Relaxed surfaces of Pd4B (C2/c)

Miller indices refer to the conventional cell with roughly a = 5.8 Å, b = 11.6 Å, c = 5.0 Å, beta = 124.5°. A slab's termination, or an adsorbate's site, needn't be the most stable one. Unless it was free, the lattice is the bulk crystal's, which may come from another functional.

A (001) slab (4 B and 16 Pd atoms), relaxed in RPBE:
20
Lattice="5.8428 0 0 -2.9214 5.8551 0 0 0 20.5851" pbc="T T F"
Pd -0.699 3.659 7.143
Pd 2.267 0.73 7.208
Pd 5.182 0.727 7.197
B 0.818 2.154 7.151
Pd 2.202 3.656 7.224
Pd 3.673 2.196 9.241
B -0.701 3.751 9.217
Pd -2.202 5.164 9.23
Pd 0.778 5.188 9.233
Pd 0.754 2.184 9.289
Pd -0.752 3.659 11.344
Pd 2.167 3.671 11.296
Pd 2.144 0.667 11.352
Pd 5.123 0.691 11.355
B 3.622 2.104 11.368
Pd 0.719 2.199 13.361
Pd 3.62 2.196 13.442
B 2.104 3.701 13.434
Pd -2.26 5.128 13.388
Pd 0.654 5.125 13.377

A (001) slab with H added as an adsorbate (4 B, 1 H and 16 Pd atoms), relaxed in RPBE with the first 10 atoms held:
21
Lattice="5.8428 0 0 -2.9214 5.8551 0 0 0 20.5851" pbc="T T F"
Pd 5.182 0.727 5.947
B 0.818 2.154 5.901
Pd -0.699 3.659 5.893
Pd 2.267 0.73 5.958
Pd 2.202 3.656 5.974
Pd 0.754 2.184 8.039
Pd 3.673 2.196 7.991
B -0.701 3.751 7.967
Pd -2.202 5.164 7.98
Pd 0.778 5.188 7.983
Pd 2.144 0.678 10.1
Pd 5.125 0.7 10.095
B 3.621 2.114 10.102
Pd -0.757 3.678 10.097
Pd 2.16 3.654 10.057
Pd 0.7 2.19 12.134
Pd 0.69 5.136 12.15
Pd 3.637 2.187 12.196
B 2.111 3.661 12.198
Pd -2.267 5.136 12.164
H 5.082 0.471 12.349

A (001) slab with H added as an adsorbate (4 B, 1 H and 16 Pd atoms), relaxed in RPBE with the first 10 atoms held:
21
Lattice="5.8428 0 0 -2.9214 5.8551 0 0 0 20.5851" pbc="T T F"
Pd 5.182 0.727 5.947
B 0.818 2.154 5.901
Pd -0.699 3.659 5.893
Pd 2.267 0.73 5.958
Pd 2.202 3.656 5.974
Pd 0.754 2.184 8.039
Pd 3.673 2.196 7.991
B -0.701 3.751 7.967
Pd -2.202 5.164 7.98
Pd 0.778 5.188 7.983
Pd 2.165 3.676 10.042
Pd 2.139 0.683 10.108
Pd 5.13 0.688 10.098
B 3.627 2.104 10.11
Pd -0.753 3.663 10.087
Pd 0.696 2.197 12.121
Pd 0.651 5.129 12.137
Pd 3.61 2.192 12.19
B 2.094 3.667 12.175
Pd -2.261 5.121 12.165
H -0.789 4.72 13.004

A (001) slab with CO added as an adsorbate (4 B, 1 C, 1 O and 16 Pd atoms), relaxed in RPBE with the first 10 atoms held:
22
Lattice="5.8428 0 0 -2.9214 5.8551 0 0 0 20.5851" pbc="T T F"
Pd 5.182 0.727 5.947
B 0.818 2.154 5.901
Pd -0.699 3.659 5.893
Pd 2.267 0.73 5.958
Pd 2.202 3.656 5.974
Pd 0.754 2.184 8.039
Pd 3.673 2.196 7.991
B -0.701 3.751 7.967
Pd -2.202 5.164 7.98
Pd 0.778 5.188 7.983
Pd 2.143 0.677 10.083
Pd 5.114 0.688 10.087
B 3.625 2.099 10.101
Pd -0.756 3.657 10.103
Pd 2.161 3.67 10.074
Pd 0.642 5.102 12.113
Pd 0.683 2.135 12.196
Pd 3.597 2.228 12.187
B 2.084 3.7 12.193
Pd -2.252 5.165 12.201
C 0.68 0.727 13.685
O 0.678 0.737 14.855

A (001) slab with CO added as an adsorbate (4 B, 1 C, 1 O and 16 Pd atoms), relaxed in RPBE with the first 10 atoms held:
22
Lattice="5.8428 0 0 -2.9214 5.8551 0 0 0 20.5851" pbc="T T F"
Pd 5.182 0.727 5.947
B 0.818 2.154 5.901
Pd -0.699 3.659 5.893
Pd 2.267 0.73 5.958
Pd 2.202 3.656 5.974
Pd 0.754 2.184 8.039
Pd 3.673 2.196 7.991
B -0.701 3.751 7.967
Pd -2.202 5.164 7.98
Pd 0.778 5.188 7.983
Pd 2.144 0.683 10.087
Pd 5.128 0.681 10.104
B 3.626 2.102 10.102
Pd -0.75 3.654 10.075
Pd 2.167 3.698 10.074
Pd 0.697 2.206 12.105
Pd 3.61 2.203 12.184
B 2.091 3.666 12.193
Pd -2.234 5.138 12.206
Pd 0.626 5.162 12.209
C -0.814 5.206 13.682
O -0.796 5.207 14.852

A (001) slab with CO added as an adsorbate (4 B, 1 C, 1 O and 16 Pd atoms), relaxed in RPBE with the first 10 atoms held:
22
Lattice="5.8428 0 0 -2.9214 5.8551 0 0 0 20.5851" pbc="T T F"
Pd 5.182 0.727 5.947
B 0.818 2.154 5.901
Pd -0.699 3.659 5.893
Pd 2.267 0.73 5.958
Pd 2.202 3.656 5.974
Pd 0.754 2.184 8.039
Pd 3.673 2.196 7.991
B -0.701 3.751 7.967
Pd -2.202 5.164 7.98
Pd 0.778 5.188 7.983
Pd 2.143 0.684 10.1
Pd 5.121 0.693 10.105
B 3.635 2.101 10.086
Pd -0.742 3.659 10.096
Pd 2.184 3.654 10.063
Pd 0.712 2.211 12.119
Pd -2.273 5.14 12.122
Pd 0.633 5.14 12.135
B 2.068 3.733 12.17
Pd 3.626 2.189 12.295
C 3.917 1.971 14.219
O 4.083 1.853 15.353

A (100) slab (10 B and 40 Pd atoms), relaxed in r2SCAN with the first 20 atoms held:
50
Lattice="4.9573 0 0 0 11.5444 0 0 0 25.0008" pbc="T T F"
Pd 1.205 0.668 10.733
Pd 3.631 2.147 10.721
Pd 1.206 3.625 10.686
Pd 3.632 5.105 10.674
Pd 1.154 6.44 10.674
Pd 3.685 7.919 10.686
Pd 1.152 9.397 10.721
Pd 3.683 10.877 10.733
B 4.464 3.71 11.892
B 1.985 7.835 11.892
Pd 2.766 0.668 13.05
Pd 0.288 10.877 13.05
Pd 0.34 2.147 13.062
Pd 2.765 3.625 13.097
Pd 0.338 5.105 13.109
Pd 2.817 6.44 13.109
Pd 0.286 7.919 13.097
Pd 2.819 9.397 13.062
B 3.598 2.062 14.267
B 1.119 9.482 14.267
B 1.247 4.017 7.909
B 3.726 7.528 7.909
Pd 1.922 2.13 8.199
Pd 4.4 9.414 8.199
Pd 4.3 0.643 8.322
Pd 4.361 3.443 8.276
Pd 2.501 5.432 8.262
Pd 0.022 6.113 8.262
Pd 1.882 8.101 8.276
Pd 1.821 10.901 8.322
B 0.332 1.978 9.507
B 2.811 9.566 9.507
Pd 1.896 2.15 15.45
Pd 4.412 3.624 15.443
Pd 1.916 5.075 15.435
Pd 4.394 6.47 15.435
Pd 1.934 7.921 15.443
Pd 4.374 9.394 15.45
Pd 4.435 0.666 15.451
Pd 1.956 10.878 15.451
B 2.713 3.656 16.742
B 0.234 7.888 16.742
Pd 1.051 0.702 17.704
Pd 3.529 10.843 17.704
Pd 3.555 2.082 17.756
Pd 1.013 3.562 17.818
Pd 3.602 5.117 17.802
Pd 1.123 6.427 17.802
Pd 3.492 7.983 17.818
Pd 1.076 9.462 17.756

A (11-1) slab (6 B and 24 Pd atoms), relaxed in r2SCAN:
30
Lattice="5.0576 0 0 -1.6797 6.2243 0 0 0 26.8011" pbc="T T F"
Pd 3.703 3.255 7.257
Pd 1.314 4.634 7.741
Pd -1.211 6.005 8.243
Pd 2.931 1.141 8.788
B -0.403 4.108 8.769
Pd 0.463 2.346 9.334
B 2.137 5.642 9.36
Pd 2.933 3.736 9.928
Pd 0.411 5.108 10.457
Pd 4.656 0.246 11.019
Pd 2.086 1.508 11.461
Pd -0.385 2.876 12.021
Pd 2.14 4.245 12.585
B 2.958 2.352 13.087
Pd -0.437 5.612 13.115
Pd 3.815 0.613 13.686
B 0.42 3.872 13.714
Pd 1.238 1.979 14.216
Pd 3.763 3.349 14.78
Pd 1.292 4.717 15.34
Pd -1.278 5.978 15.782
Pd 2.967 1.116 16.344
Pd 0.445 2.488 16.873
B 1.241 0.582 17.441
Pd 2.914 3.879 17.467
B 3.781 2.117 18.033
Pd 0.447 5.083 18.013
Pd 4.588 0.22 18.558
Pd 2.064 1.591 19.06
Pd -0.325 2.969 19.545

A (001) slab (6 B and 24 Pd atoms), relaxed in r2SCAN:
30
Lattice="5.7426 0 0 -2.8713 5.7722 0 0 0 24.599" pbc="T T F"
Pd 3.576 2.152 7.147
B -0.671 3.655 7.137
Pd 0.694 2.158 7.25
Pd -2.132 5.068 7.219
Pd 0.763 5.063 7.228
Pd 5.047 0.646 9.227
Pd 2.104 0.668 9.212
B 3.587 2.064 9.189
Pd 2.14 3.612 9.198
Pd -0.725 3.617 9.265
Pd 0.656 2.141 11.242
Pd 3.53 2.148 11.296
B 2.093 3.705 11.275
Pd -2.172 5.096 11.283
Pd 0.62 5.103 11.284
Pd 2.076 0.669 13.315
Pd 4.868 0.676 13.316
B 0.604 2.067 13.324
Pd -0.833 3.624 13.303
Pd 2.041 3.631 13.357
Pd 3.421 2.155 15.334
Pd 0.556 2.161 15.401
B -0.891 3.708 15.41
Pd -2.351 5.126 15.372
Pd 0.592 5.104 15.387
Pd 2.002 3.614 17.349
Pd 1.933 0.709 17.371
Pd 4.828 0.704 17.38
B 3.367 2.117 17.462
Pd -0.88 3.62 17.452

A (010) slab (6 B and 24 Pd atoms), relaxed in r2SCAN:
30
Lattice="4.9573 0 0 -1.7325 4.7516 0 0 0 30.2613" pbc="T T F"
Pd 2.015 1.157 7.209
Pd -1.269 3.594 7.209
B 2.852 2.376 8.546
Pd -0.4 1.166 8.597
Pd 1.146 3.586 8.597
Pd 2.02 1.209 10.114
Pd -1.273 3.543 10.114
B 3.718 0 10.16
Pd -0.412 1.213 11.574
Pd 1.158 3.538 11.574
Pd 2.065 1.222 12.91
Pd 3.638 3.529 12.91
B 1.239 0 14.304
Pd 4.495 1.206 14.397
Pd 1.208 3.545 14.397
Pd 2.074 1.17 15.864
Pd 3.629 3.582 15.864
B 0.373 2.376 15.958
Pd 4.504 1.154 17.351
Pd 1.199 3.598 17.351
Pd 2.024 1.162 18.687
Pd -1.278 3.589 18.687
Pd -0.407 1.167 20.147
B 2.852 2.376 20.101
Pd 1.153 3.584 20.147
B 3.718 0 21.715
Pd 2.012 1.21 21.664
Pd -1.266 3.542 21.664
Pd -0.403 1.218 23.053
Pd 1.149 3.533 23.053

A (110) slab (6 B and 24 Pd atoms), relaxed in r2SCAN:
30
Lattice="4.9573 0 0 1.6124 6.242 0 0 0 26.9318" pbc="T T F"
Pd 2.084 2.322 7.275
Pd 4.484 1.005 7.805
Pd 3.593 5.974 8.186
B 5.378 2.732 8.263
Pd 6.15 4.62 8.714
Pd 3.678 3.328 9.294
B 4.487 5.222 9.811
Pd 1.228 1.956 9.979
Pd 3.687 0.718 10.47
Pd 2.775 5.58 10.98
Pd 5.295 4.228 11.521
Pd 2.776 2.862 12.084
Pd 5.248 1.625 12.599
B 3.604 4.623 12.667
Pd 2.814 0.268 13.175
Pd 1.903 5.158 13.757
B 1.113 0.802 14.264
Pd 4.427 3.8 14.333
Pd 1.941 2.563 14.848
Pd 4.38 1.197 15.411
Pd 3.554 6.088 15.952
Pd 5.987 4.708 16.462
Pd 3.489 3.469 16.953
B 0.23 0.204 17.121
Pd 1.039 2.097 17.637
Pd 3.524 0.805 18.218
B 4.296 2.693 18.669
Pd 2.736 5.694 18.746
Pd 5.19 4.421 19.127
Pd 2.633 3.103 19.657

A (021) slab (8 B and 32 Pd atoms), relaxed in r2SCAN:
40
Lattice="5.7426 0 0 0.0875 7.0812 0 0 0 26.891" pbc="T T F"
Pd 3.647 0.076 7.235
Pd 0.857 7.035 7.352
B 5.17 1.288 8.034
Pd 2.269 4.688 8.025
Pd 5.187 4.666 7.998
Pd 0.874 2.42 8.847
Pd 3.7 2.434 8.824
B 3.757 5.845 8.79
Pd 2.231 0.067 9.702
Pd 5.087 0.025 9.755
Pd 0.824 4.742 10.482
Pd 3.703 4.709 10.549
Pd 2.27 2.335 11.312
Pd 5.057 2.337 11.311
B 2.262 5.987 11.428
B 0.787 3.461 12.127
Pd 0.703 0.054 12.231
Pd 3.651 0.052 12.233
Pd 5.089 4.753 13.013
Pd 2.215 4.714 13.073
Pd 3.615 2.367 13.819
Pd 0.741 2.328 13.878
Pd 2.179 7.029 14.658
Pd 5.127 7.027 14.66
B 5.043 3.62 14.764
B 3.568 1.094 15.464
Pd 0.773 4.744 15.58
Pd 3.56 4.747 15.579
Pd 2.127 2.372 16.342
Pd 5.006 2.339 16.409
Pd 0.743 7.056 17.136
Pd 3.599 7.015 17.189
Pd 4.956 4.661 18.044
B 2.073 1.236 18.101
Pd 2.13 4.648 18.067
Pd 0.643 2.415 18.893
Pd 3.561 2.393 18.866
B 0.66 5.793 18.857
Pd 4.974 0.046 19.539
Pd 2.183 7.005 19.656

A (24-1) slab (12 B and 48 Pd atoms), relaxed in r2SCAN:
60
Lattice="8.2056 0 0 3.9803 8.1413 0 0 0 24.6006" pbc="T T F"
Pd 2.996 1.002 7.238
Pd 3.03 5.049 7.161
Pd 7.022 5.064 7.248
B 7.012 7.062 7.164
Pd 9.092 7.113 7.212
Pd 4.957 7.156 7.199
B 0.884 1.104 7.272
Pd 7.083 1.056 7.261
Pd 5.05 3.024 7.349
Pd 9.15 3.107 7.263
B 2.979 5.012 9.139
Pd 3.013 2.98 9.241
Pd 7.114 3.051 9.196
Pd 5.061 5.079 9.237
Pd 9.103 5.072 9.228
Pd 11.183 7.141 9.219
Pd 0.972 1.04 9.322
Pd 5.091 1.084 9.252
Pd 7.015 7.141 9.289
B 9.101 7.197 9.291
Pd 3.068 1.015 11.224
B 7.133 2.973 11.218
Pd 7.154 0.945 11.28
Pd 5.052 3.043 11.284
Pd 9.221 3.049 11.269
Pd 2.969 5.118 11.281
Pd 7.137 5.103 11.303
Pd 9.126 7.136 11.334
Pd 5.016 7.195 11.298
B 5.05 5.165 11.352
B 3.094 0.952 13.249
Pd 1.007 1.014 13.298
Pd 5.175 0.999 13.32
Pd 3.092 3.074 13.317
Pd 7.129 3.068 13.331
Pd 9.196 5.172 13.32
Pd 7.108 7.063 13.303
Pd 11.204 7.122 13.267
B 9.217 3.144 13.383
Pd 5.076 5.102 13.376
Pd 3.054 5.033 15.349
Pd 7.173 5.077 15.279
Pd 5.109 7.117 15.312
B 11.23 7.061 15.309
Pd 3.084 1.038 15.363
Pd 7.246 1.045 15.373
Pd 5.132 3.137 15.359
Pd 9.235 3.066 15.405
Pd 9.148 7.117 15.382
B 5.165 1.105 15.461
Pd 7.2 3.01 17.337
Pd 3.095 3.093 17.252
B 7.261 5.012 17.329
Pd 9.267 5.061 17.34
Pd 1.123 1.053 17.353
Pd 5.114 1.068 17.439
Pd 5.149 5.114 17.363
Pd 7.168 7.103 17.402
Pd 11.238 7.146 17.388
B 5.113 7.196 17.437
